Relaxed structures from a DFT study of SiH3(NMe2) adsorbed on bare Si0.5Ge0.5(100), with buckled dimers (p(2×2))

They can include metastable forms and reference structures, such as a clean host or a free molecule. Learned potentials proposed many of the starting structures, and made any amorphous part.

A slab (C2Ge28H25NSi29), relaxed in r2SCAN+rVV10 with the first 32 atoms held:
85
Lattice="11.0667 0 0 0 11.0667 0 0 0 31" pbc="T T F"
H 3.598 0.842 5.015
H 9.121 0.841 5.006
H 4.704 1.916 5.021
H 10.257 1.954 5.036
H 0.807 3.582 5.037
H 6.372 3.599 5.017
H 1.93 4.685 5.029
H 7.483 4.721 5.046
H 9.133 6.326 5.044
H 3.584 6.371 5
H 4.724 7.489 5.036
H 10.237 7.505 5.044
H 0.831 9.102 5.049
H 6.342 9.119 5.042
H 1.928 10.234 5.017
H 7.467 10.225 5.018
Ge 2.767 0 5.959
Ge 8.3 0 5.959
Si 0 2.767 5.959
Ge 5.533 2.767 5.959
Ge 2.767 5.533 5.959
Si 8.3 5.533 5.959
Si 0 8.3 5.959
Si 5.533 8.3 5.959
Si 1.383 1.383 7.343
Ge 6.917 1.383 7.343
Si 4.15 4.15 7.343
Ge 9.683 4.15 7.343
Si 1.383 6.917 7.343
Si 6.917 6.917 7.343
Ge 4.15 9.683 7.343
Ge 9.683 9.683 7.343
Si 2.712 2.825 8.674
Si 0.041 5.527 8.709
Ge 5.546 5.517 8.726
Ge 2.78 8.25 8.736
Si 8.242 8.32 8.689
Si 5.539 11.052 8.718
Ge 0.001 0.04 8.756
Ge 8.343 2.728 8.784
Ge 4.101 1.399 9.979
Ge 9.618 6.894 9.988
Si 1.413 9.68 10.018
Si 6.945 4.133 10.068
Si 1.366 4.156 10.143
Si 9.727 1.396 10.227
Ge 4.191 6.902 10.237
Ge 6.886 9.674 10.182
Ge 11.053 8.327 11.346
Si 2.752 11.044 11.335
Ge 5.51 2.776 11.398
Si 8.244 5.543 11.39
Ge 8.323 0.017 11.629
Si 0.029 2.79 11.566
Ge 2.756 5.487 11.644
Si 5.552 8.29 11.67
Si 1.496 1.37 12.803
Si 4.048 9.742 12.832
Ge 9.595 4.194 12.891
Si 7.024 6.859 12.922
Si 9.671 9.566 12.917
Ge 6.972 1.546 13.022
Ge 4.183 4.015 13.023
Ge 1.424 7.089 12.968
Si 4.847 0.714 13.617
Si 10.373 6.307 13.641
Si 0.639 10.434 13.598
Si 6.148 4.969 14.093
Ge 3.123 2.213 14.45
Ge 8.718 7.902 14.403
Ge 2.354 8.902 14.428
Ge 7.942 3.262 14.566
H 3.249 6.081 15.044
H 5.064 7.859 15.021
Si 4.318 6.814 15.744
N 5.609 5.497 15.903
H 4.154 3.958 16.132
H 7.163 6.918 16.225
C 5.049 4.325 16.634
H 5.795 3.528 16.663
H 7.545 5.258 16.729
C 6.763 6.018 16.691
H 3.991 7.158 17.147
H 4.8 4.625 17.655
H 6.428 6.248 17.706

A slab (C2Ge28H25NSi29), relaxed in r2SCAN+rVV10 with the first 32 atoms held:
85
Lattice="11.0667 0 0 0 11.0667 0 0 0 31" pbc="T T F"
H 3.598 0.842 5.015
H 9.121 0.841 5.006
H 4.704 1.916 5.021
H 10.257 1.954 5.036
H 0.807 3.582 5.037
H 6.372 3.599 5.017
H 1.93 4.685 5.029
H 7.483 4.721 5.046
H 9.133 6.326 5.044
H 3.584 6.371 5
H 4.724 7.489 5.036
H 10.237 7.505 5.044
H 0.831 9.102 5.049
H 6.342 9.119 5.042
H 1.928 10.234 5.017
H 7.467 10.225 5.018
Ge 2.767 0 5.959
Ge 8.3 0 5.959
Si 0 2.767 5.959
Ge 5.533 2.767 5.959
Ge 2.767 5.533 5.959
Si 8.3 5.533 5.959
Si 0 8.3 5.959
Si 5.533 8.3 5.959
Si 1.383 1.383 7.343
Ge 6.917 1.383 7.343
Si 4.15 4.15 7.343
Ge 9.683 4.15 7.343
Si 1.383 6.917 7.343
Si 6.917 6.917 7.343
Ge 4.15 9.683 7.343
Ge 9.683 9.683 7.343
Si 2.701 2.833 8.667
Si 0.039 5.527 8.706
Ge 5.544 5.517 8.729
Ge 2.769 8.258 8.743
Si 8.248 8.315 8.682
Si 5.544 11.055 8.71
Ge 0.008 0.04 8.765
Ge 8.348 2.721 8.79
Ge 4.099 1.408 9.95
Ge 9.652 6.926 9.985
Si 1.415 9.688 10.049
Si 1.343 4.143 10.145
Si 6.976 4.162 10.067
Si 9.735 1.387 10.246
Ge 4.169 6.89 10.234
Ge 6.893 9.669 10.163
Si 2.779 0.004 11.337
Ge 5.538 2.77 11.359
Si 8.31 5.547 11.384
Ge 0.014 8.319 11.389
Si 0.027 2.78 11.604
Ge 2.702 5.495 11.642
Si 5.552 8.282 11.63
Ge 8.364 11.017 11.629
Si 1.493 1.329 12.826
Si 4.046 9.698 12.811
Ge 9.597 4.221 12.921
Si 7.037 6.885 12.879
Ge 6.948 1.466 12.952
Ge 4.088 3.974 12.996
Ge 1.334 7.049 13.001
Si 9.653 9.489 12.985
Si 4.861 0.628 13.637
Si 6.203 4.828 13.621
Si 0.655 10.35 13.583
Si 10.434 6.17 14.1
Ge 7.838 3.228 14.448
Ge 2.389 8.856 14.411
Ge 3.156 2.165 14.468
Ge 8.631 7.861 14.509
H 2.227 4.983 15.034
H 0.4 3.227 15.099
Si 1.153 4.298 15.775
N 10.956 5.638 15.916
H 1.376 7.146 16.148
H 9.373 4.251 16.24
C 0.468 6.803 16.643
C 9.788 5.147 16.701
H 9.021 5.923 16.727
H 10.807 7.617 16.654
H 1.503 3.988 17.18
H 10.112 4.919 17.72
H 0.698 6.508 17.669

A slab (C2Ge28H25NSi29), relaxed in r2SCAN+rVV10 with the first 32 atoms held:
85
Lattice="11.0667 0 0 0 11.0667 0 0 0 31" pbc="T T F"
H 3.598 0.842 5.015
H 9.121 0.841 5.006
H 4.704 1.916 5.021
H 10.257 1.954 5.036
H 0.807 3.582 5.037
H 6.372 3.599 5.017
H 1.93 4.685 5.029
H 7.483 4.721 5.046
H 9.133 6.326 5.044
H 3.584 6.371 5
H 4.724 7.489 5.036
H 10.237 7.505 5.044
H 0.831 9.102 5.049
H 6.342 9.119 5.042
H 1.928 10.234 5.017
H 7.467 10.225 5.018
Ge 2.767 0 5.959
Ge 8.3 0 5.959
Si 0 2.767 5.959
Ge 5.533 2.767 5.959
Ge 2.767 5.533 5.959
Si 8.3 5.533 5.959
Si 0 8.3 5.959
Si 5.533 8.3 5.959
Si 1.383 1.383 7.343
Ge 6.917 1.383 7.343
Si 4.15 4.15 7.343
Ge 9.683 4.15 7.343
Si 1.383 6.917 7.343
Si 6.917 6.917 7.343
Ge 4.15 9.683 7.343
Ge 9.683 9.683 7.343
Si 2.717 2.816 8.667
Si 0.048 5.517 8.694
Ge 5.545 5.527 8.724
Ge 2.769 8.259 8.744
Si 8.232 8.331 8.682
Si 5.537 11.064 8.721
Ge 0.008 0.029 8.77
Ge 8.347 2.719 8.789
Ge 9.648 6.919 9.941
Ge 4.105 1.415 9.994
Si 1.355 4.126 10.123
Si 6.953 4.149 10.055
Si 1.442 9.702 10.063
Si 9.718 1.366 10.244
Ge 4.185 6.91 10.235
Ge 6.88 9.684 10.184
Si 8.296 5.557 11.33
Ge 11.052 8.318 11.344
Ge 5.568 2.773 11.402
Si 2.803 11.056 11.392
Si 0.055 2.736 11.564
Ge 2.751 5.453 11.597
Si 5.524 8.323 11.67
Ge 8.314 11.056 11.673
Ge 9.602 4.151 12.829
Si 7.026 6.874 12.833
Si 1.499 1.327 12.861
Ge 1.408 7.014 12.928
Si 9.656 9.497 12.944
Si 4.049 9.758 12.916
Ge 6.867 1.492 13.018
Ge 4.074 3.959 13.037
Si 6.195 4.825 13.611
Si 0.654 10.345 13.585
Si 10.401 6.205 13.659
Si 4.904 0.563 14.102
Ge 8.704 7.777 14.417
Ge 2.324 8.782 14.394
Ge 7.895 3.296 14.456
Ge 3.077 2.23 14.55
H 5.994 8.76 14.987
H 7.807 10.558 15.031
Si 6.759 9.785 15.721
N 5.449 0.024 15.904
H 6.882 1.579 16.158
H 3.925 9.638 16.214
H 3.506 0.218 16.727
C 5.993 1.191 16.654
H 5.236 1.976 16.697
C 4.306 10.543 16.686
H 7.085 9.428 17.121
H 6.248 0.877 17.669
H 4.643 10.313 17.7

A slab (C2Ge28H25NSi29), relaxed in r2SCAN+rVV10 with the first 32 atoms held:
85
Lattice="11.0667 0 0 0 11.0667 0 0 0 31" pbc="T T F"
H 3.598 0.842 5.015
H 9.121 0.841 5.006
H 4.704 1.916 5.021
H 10.257 1.954 5.036
H 0.807 3.582 5.037
H 6.372 3.599 5.017
H 1.93 4.685 5.029
H 7.483 4.721 5.046
H 9.133 6.326 5.044
H 3.584 6.371 5
H 4.724 7.489 5.036
H 10.237 7.505 5.044
H 0.831 9.102 5.049
H 6.342 9.119 5.042
H 1.928 10.234 5.017
H 7.467 10.225 5.018
Ge 2.767 0 5.959
Ge 8.3 0 5.959
Si 0 2.767 5.959
Ge 5.533 2.767 5.959
Ge 2.767 5.533 5.959
Si 8.3 5.533 5.959
Si 0 8.3 5.959
Si 5.533 8.3 5.959
Si 1.383 1.383 7.343
Ge 6.917 1.383 7.343
Si 4.15 4.15 7.343
Ge 9.683 4.15 7.343
Si 1.383 6.917 7.343
Si 6.917 6.917 7.343
Ge 4.15 9.683 7.343
Ge 9.683 9.683 7.343
Si 2.716 2.819 8.675
Si 0.046 5.522 8.704
Ge 5.535 5.528 8.723
Ge 2.773 8.255 8.742
Si 8.248 8.317 8.689
Si 5.543 11.05 8.713
Ge 0.007 0.032 8.767
Ge 8.341 2.731 8.784
Ge 4.1 1.383 9.979
Ge 9.638 6.899 9.982
Si 6.94 4.147 10.054
Si 1.369 4.154 10.14
Si 1.415 9.674 10.052
Si 9.726 1.395 10.229
Ge 4.176 6.909 10.244
Ge 6.883 9.669 10.177
Ge 5.483 2.811 11.37
Si 8.216 5.585 11.359
Ge 11.044 8.315 11.384
Si 2.76 11.05 11.363
Si 0.05 2.766 11.565
Ge 8.351 11.049 11.625
Ge 2.75 5.472 11.65
Si 5.553 8.296 11.67
Si 1.511 1.362 12.846
Ge 9.662 4.279 12.826
Si 6.964 6.827 12.91
Si 4.029 9.705 12.864
Ge 6.869 1.449 12.954
Ge 4.238 4.082 13.03
Ge 1.445 7.072 13.011
Si 9.666 9.539 12.975
Si 4.734 0.703 13.632
Si 0.671 10.384 13.597
Si 10.358 6.399 13.66
Ge 7.593 3.57 13.995
Si 5.886 5.275 14.38
Ge 8.617 7.881 14.446
Ge 3.133 2.301 14.469
Ge 2.371 8.867 14.493
H 8.806 0.531 15.227
H 10.598 2.234 15.15
Si 9.438 1.692 15.885
N 8.203 3.002 15.96
H 9.65 4.543 16.1
H 6.572 1.668 16.192
C 8.757 4.209 16.629
H 8.011 5.006 16.6
C 6.992 2.543 16.69
H 6.25 3.345 16.685
H 9.79 1.38 17.293
H 7.253 2.288 17.721
H 9.01 3.978 17.668

A slab (C2Ge28H25NSi29), relaxed in r2SCAN+rVV10 with the first 32 atoms held:
85
Lattice="11.0667 0 0 0 11.0667 0 0 0 31" pbc="T T F"
H 3.598 0.842 5.015
H 9.121 0.841 5.006
H 4.704 1.916 5.021
H 10.257 1.954 5.036
H 0.807 3.582 5.037
H 6.372 3.599 5.017
H 1.93 4.685 5.029
H 7.483 4.721 5.046
H 9.133 6.326 5.044
H 3.584 6.371 5
H 4.724 7.489 5.036
H 10.237 7.505 5.044
H 0.831 9.102 5.049
H 6.342 9.119 5.042
H 1.928 10.234 5.017
H 7.467 10.225 5.018
Ge 2.767 0 5.959
Ge 8.3 0 5.959
Si 0 2.767 5.959
Ge 5.533 2.767 5.959
Ge 2.767 5.533 5.959
Si 8.3 5.533 5.959
Si 0 8.3 5.959
Si 5.533 8.3 5.959
Si 1.383 1.383 7.343
Ge 6.917 1.383 7.343
Si 4.15 4.15 7.343
Ge 9.683 4.15 7.343
Si 1.383 6.917 7.343
Si 6.917 6.917 7.343
Ge 4.15 9.683 7.343
Ge 9.683 9.683 7.343
Si 2.714 2.822 8.672
Si 0.041 5.526 8.705
Ge 5.537 5.527 8.722
Ge 2.775 8.255 8.745
Si 8.243 8.321 8.686
Si 5.539 11.054 8.713
Ge 0.011 0.029 8.767
Ge 8.346 2.726 8.784
Ge 4.095 1.387 9.976
Si 6.943 4.145 10.046
Ge 9.633 6.906 9.98
Si 1.364 4.153 10.135
Si 1.418 9.673 10.056
Si 9.732 1.389 10.231
Ge 4.184 6.908 10.245
Ge 6.884 9.674 10.173
Ge 5.5 2.793 11.357
Si 8.231 5.569 11.354
Ge 11.044 8.316 11.388
Si 2.761 11.053 11.372
Si 0.053 2.767 11.566
Ge 2.743 5.479 11.639
Ge 8.35 11.047 11.626
Si 5.556 8.302 11.669
Ge 9.646 4.25 12.82
Si 1.509 1.369 12.857
Ge 6.897 1.472 12.939
Si 7.02 6.868 12.903
Si 4.043 9.717 12.869
Ge 4.17 4.005 12.993
Ge 1.437 7.07 13.013
Si 9.667 9.543 12.976
Si 0.659 10.404 13.609
Si 4.782 0.701 13.661
Si 10.366 6.351 13.687
Si 5.979 5.108 14.147
Ge 7.771 3.405 14.177
Ge 3.13 2.27 14.512
Ge 8.655 7.886 14.475
Ge 2.365 8.877 14.489
H 3.456 5.466 15.394
N 5.524 5.435 15.775
H 9.476 1.438 16
C 4.165 5.745 16.176
Si 8.588 2.604 16.258
H 4.037 6.817 16.38
H 7.51 5.535 16.46
C 6.498 5.76 16.801
H 9.372 3.656 16.956
H 7.465 2.172 17.13
H 3.899 5.191 17.084
H 6.469 6.825 17.064
H 6.304 5.178 17.711

A slab (C2Ge28H25NSi29), relaxed in r2SCAN+rVV10 with the first 32 atoms held:
85
Lattice="11.0667 0 0 0 11.0667 0 0 0 31" pbc="T T F"
H 3.598 0.842 5.015
H 9.121 0.841 5.006
H 4.704 1.916 5.021
H 10.257 1.954 5.036
H 0.807 3.582 5.037
H 6.372 3.599 5.017
H 1.93 4.685 5.029
H 7.483 4.721 5.046
H 9.133 6.326 5.044
H 3.584 6.371 5
H 4.724 7.489 5.036
H 10.237 7.505 5.044
H 0.831 9.102 5.049
H 6.342 9.119 5.042
H 1.928 10.234 5.017
H 7.467 10.225 5.018
Ge 2.767 0 5.959
Ge 8.3 0 5.959
Si 0 2.767 5.959
Ge 5.533 2.767 5.959
Ge 2.767 5.533 5.959
Si 8.3 5.533 5.959
Si 0 8.3 5.959
Si 5.533 8.3 5.959
Si 1.383 1.383 7.343
Ge 6.917 1.383 7.343
Si 4.15 4.15 7.343
Ge 9.683 4.15 7.343
Si 1.383 6.917 7.343
Si 6.917 6.917 7.343
Ge 4.15 9.683 7.343
Ge 9.683 9.683 7.343
Si 2.707 2.829 8.676
Si 0.048 5.517 8.701
Ge 5.543 5.518 8.725
Ge 2.766 8.26 8.741
Si 8.246 8.317 8.682
Si 5.535 11.065 8.721
Ge 0.008 0.037 8.761
Ge 8.348 2.72 8.785
Ge 4.093 1.412 9.991
Ge 9.655 6.915 9.965
Si 1.412 9.69 10.049
Si 6.958 4.144 10.058
Si 9.738 1.389 10.233
Si 1.353 4.141 10.152
Ge 4.166 6.89 10.226
Ge 6.889 9.676 10.167
Si 8.32 5.518 11.341
Ge 5.547 2.777 11.41
Ge 0.024 8.292 11.36
Si 2.768 11.053 11.37
Si 0.03 2.768 11.598
Ge 2.707 5.508 11.646
Si 5.526 8.303 11.625
Ge 8.337 11.063 11.626
Si 6.981 6.824 12.796
Si 1.5 1.347 12.86
Ge 9.598 4.203 12.887
Si 9.723 9.572 12.904
Si 4.039 9.705 12.861
Ge 6.969 1.499 13.027
Ge 4.066 3.995 13.046
Ge 1.33 7.046 13.001
Si 4.855 0.661 13.644
Si 0.722 10.36 13.629
Si 6.205 4.781 13.665
Ge 8.794 7.723 14.132
Si 10.552 6.002 14.166
Ge 3.151 2.182 14.525
Ge 7.913 3.265 14.537
Ge 2.39 8.803 14.476
H 11.061 3.477 15.335
N 10.812 5.512 15.796
H 6.721 9.391 15.858
C 0.233 4.187 16.129
Si 7.883 8.516 16.176
H 1.322 4.174 16.277
H 10.723 7.474 16.549
C 0.005 6.482 16.844
H 8.883 9.306 16.941
H 7.416 7.377 17.009
H 10.826 3.83 17.051
H 1.077 6.562 17.069
H 10.55 6.197 17.766
